Relaxed structures: Cmcm ZrSi(010) on Im-3m W(111)

6 cells of ZrSi(010) on 5 of W(111), with [100] along [1-21]; the film is strained by +2.8% and −0.7% in the plane and −0.4% along its normal. The learned potential PET-MAD placed the film on the substrate, for up to three pairs of terminations. DFT then relaxed up to 6 Å on each side of the interface, with the rest of the substrate held and the rest of the film rigid, and the same atoms of each slab alone.

The interface (36 Si, 65 W and 36 Zr atoms), relaxed in r2SCAN+rVV10:
137
Lattice="0 7.7376 0 -11.1682 -3.8688 0 0 0 38.4" pbc="T T F"
W -8.93 -0.004 6.508
W -4.463 -0.004 6.508
W -11.163 3.865 6.508
W -6.696 3.865 6.508
W -2.229 3.865 6.508
W -8.928 -2.583 7.239
W -11.162 1.286 7.239
W -6.694 1.286 7.239
W -2.227 1.286 7.239
W -4.461 5.154 7.239
W -11.164 -1.295 8.026
W -6.697 -1.295 8.026
W -8.93 2.573 8.026
W -4.463 2.573 8.026
W -2.229 6.442 8.026
W -8.931 -0.002 8.996
W -4.463 -0.002 8.996
W -11.164 3.867 8.996
W -6.697 3.867 8.996
W -2.23 3.867 8.996
W -8.932 -2.581 9.912
W -11.165 1.288 9.912
W -6.698 1.288 9.912
W -2.231 1.288 9.912
W -4.464 5.157 9.912
W -11.166 -1.29 10.822
W -6.699 -1.29 10.822
W -8.933 2.579 10.822
W -4.465 2.579 10.822
W -2.232 6.447 10.822
W -8.935 0 11.745
W -4.467 0 11.745
W 0 0 11.745
W -6.701 3.869 11.745
W -2.234 3.869 11.745
W -8.932 -2.572 12.674
W -6.702 1.298 12.675
W -2.233 1.298 12.662
W -4.465 5.16 12.654
W 0 5.159 12.655
W -11.157 -1.278 13.56
W -6.696 -1.284 13.568
W -8.941 2.584 13.572
W -4.479 2.59 13.559
W -2.233 6.441 13.556
W -8.916 0.006 14.484
W -4.461 0.024 14.459
W -0.01 0.023 14.458
W -6.723 3.877 14.484
W -2.235 3.853 14.474
W -8.951 -2.553 15.415
W -11.161 1.29 15.356
W -6.684 1.315 15.412
W -2.234 1.306 15.353
W -4.479 5.159 15.351
W -11.12 -1.257 16.346
W -6.632 -1.259 16.337
W -9.003 2.609 16.336
W -4.521 2.611 16.346
W -2.236 6.42 16.308
W -8.855 0.046 17.085
W -4.363 0.008 17.066
W -0.107 0.009 17.065
W -2.239 3.832 17.08
W -6.786 3.914 17.086
Si -4.283 5.385 18.035
Si -0.19 5.385 18.042
Si -7.828 -1.96 18.622
Si -7.814 1.908 18.627
Si -3.728 1.861 18.709
Si -0.743 1.863 18.707
Zr -2.235 -0.441 19.235
Zr -6.002 -0.034 19.326
Zr -9.64 3.835 19.324
Zr -9.796 -0.241 19.568
Zr -5.834 3.621 19.564
Zr -2.233 3.908 19.712
Zr -7.804 -2.048 21.476
Zr -7.836 1.824 21.482
Zr -4.09 1.826 21.535
Zr -0.379 1.825 21.532
Zr -4.122 5.668 21.51
Zr -0.352 5.668 21.507
Si -5.954 -0.111 22.134
Si -2.236 -0.136 22.106
Si -9.687 3.756 22.133
Si -9.666 -0.118 22.225
Si -5.974 3.749 22.223
Si -2.236 3.748 22.292
Si -7.82 -0.121 23.744
Si -4.098 -0.121 23.744
Si -0.375 -0.121 23.744
Si -7.82 3.748 23.744
Si -4.098 3.748 23.744
Si -0.375 3.748 23.744
Zr -9.681 -2.055 24.395
Zr -5.959 -2.055 24.395
Zr -9.681 1.813 24.395
Zr -5.959 1.814 24.395
Zr -2.236 1.814 24.395
Zr -2.236 5.682 24.395
Zr -7.82 -0.121 26.482
Zr -4.098 -0.121 26.482
Zr -0.375 -0.121 26.482
Zr -7.82 3.748 26.482
Zr -4.098 3.748 26.482
Zr -0.375 3.748 26.482
Si -9.682 -2.055 27.132
Si -5.959 -2.055 27.132
Si -9.682 1.814 27.132
Si -5.959 1.813 27.132
Si -2.236 1.813 27.132
Si -2.236 5.682 27.132
Si -7.821 -2.054 28.704
Si -7.821 1.815 28.704
Si -4.098 1.815 28.704
Si -0.376 1.815 28.704
Si -4.098 5.684 28.704
Si -0.376 5.684 28.704
Zr -9.684 -0.123 29.281
Zr -5.961 -0.123 29.281
Zr -2.238 -0.123 29.281
Zr -9.684 3.746 29.281
Zr -5.961 3.746 29.281
Zr -2.238 3.746 29.281
Zr -7.824 -2.06 31.48
Zr -7.824 1.809 31.48
Zr -4.102 1.809 31.48
Zr -0.379 1.809 31.48
Zr -4.102 5.678 31.48
Zr -0.379 5.678 31.48
Si -9.686 -0.126 31.973
Si -5.963 -0.126 31.973
Si -2.24 -0.126 31.973
Si -9.686 3.742 31.973
Si -5.963 3.743 31.973
Si -2.24 3.743 31.973

The strained slab of Cmcm ZrSi(010) alone (36 Si and 36 Zr atoms), relaxed in r2SCAN+rVV10:
72
Lattice="0 7.7376 0 -11.1682 -3.8688 0 0 0 26.88" pbc="T T F"
Si -7.82 -2.01 6.856
Si -7.821 1.859 6.856
Si -4.098 1.859 6.856
Si -0.375 1.859 6.856
Si -4.098 5.728 6.856
Si -0.375 5.728 6.856
Zr -9.682 -0.075 7.367
Zr -5.959 -0.075 7.367
Zr -2.236 -0.075 7.367
Zr -9.682 3.794 7.367
Zr -5.959 3.793 7.367
Zr -2.236 3.794 7.367
Zr -7.82 -2.009 9.571
Zr -7.82 1.86 9.571
Zr -4.097 1.86 9.571
Zr -0.375 1.86 9.572
Zr -4.097 5.729 9.572
Zr -0.375 5.729 9.572
Si -9.681 -0.075 10.144
Si -5.959 -0.074 10.144
Si -2.236 -0.074 10.144
Si -9.681 3.794 10.144
Si -5.959 3.794 10.144
Si -2.236 3.794 10.144
Si -7.82 -0.074 11.743
Si -4.097 -0.074 11.743
Si -0.375 -0.074 11.743
Si -7.82 3.794 11.743
Si -4.097 3.794 11.743
Si -0.375 3.794 11.743
Zr -9.681 -2.009 12.395
Zr -5.959 -2.009 12.395
Zr -9.681 1.86 12.395
Zr -5.959 1.86 12.395
Zr -2.236 1.86 12.395
Zr -2.236 5.729 12.395
Zr -7.82 -0.074 14.481
Zr -4.098 -0.074 14.481
Zr -0.375 -0.074 14.481
Zr -7.82 3.795 14.481
Zr -4.098 3.795 14.481
Zr -0.375 3.795 14.481
Si -9.682 -2.009 15.132
Si -5.959 -2.009 15.132
Si -9.682 1.86 15.132
Si -5.959 1.86 15.132
Si -2.236 1.86 15.132
Si -2.236 5.729 15.132
Si -7.821 -2.007 16.704
Si -7.821 1.861 16.704
Si -4.098 1.861 16.704
Si -0.376 1.861 16.704
Si -4.098 5.73 16.704
Si -0.376 5.73 16.704
Zr -9.684 -0.076 17.281
Zr -5.961 -0.076 17.281
Zr -2.238 -0.076 17.281
Zr -9.684 3.792 17.281
Zr -5.961 3.792 17.281
Zr -2.238 3.792 17.281
Zr -7.824 -2.013 19.48
Zr -7.824 1.856 19.48
Zr -4.102 1.855 19.48
Zr -0.379 1.855 19.48
Zr -4.102 5.724 19.48
Zr -0.379 5.724 19.48
Si -9.686 -0.08 19.972
Si -5.963 -0.08 19.972
Si -2.24 -0.08 19.972
Si -9.686 3.789 19.972
Si -5.963 3.789 19.972
Si -2.24 3.789 19.972
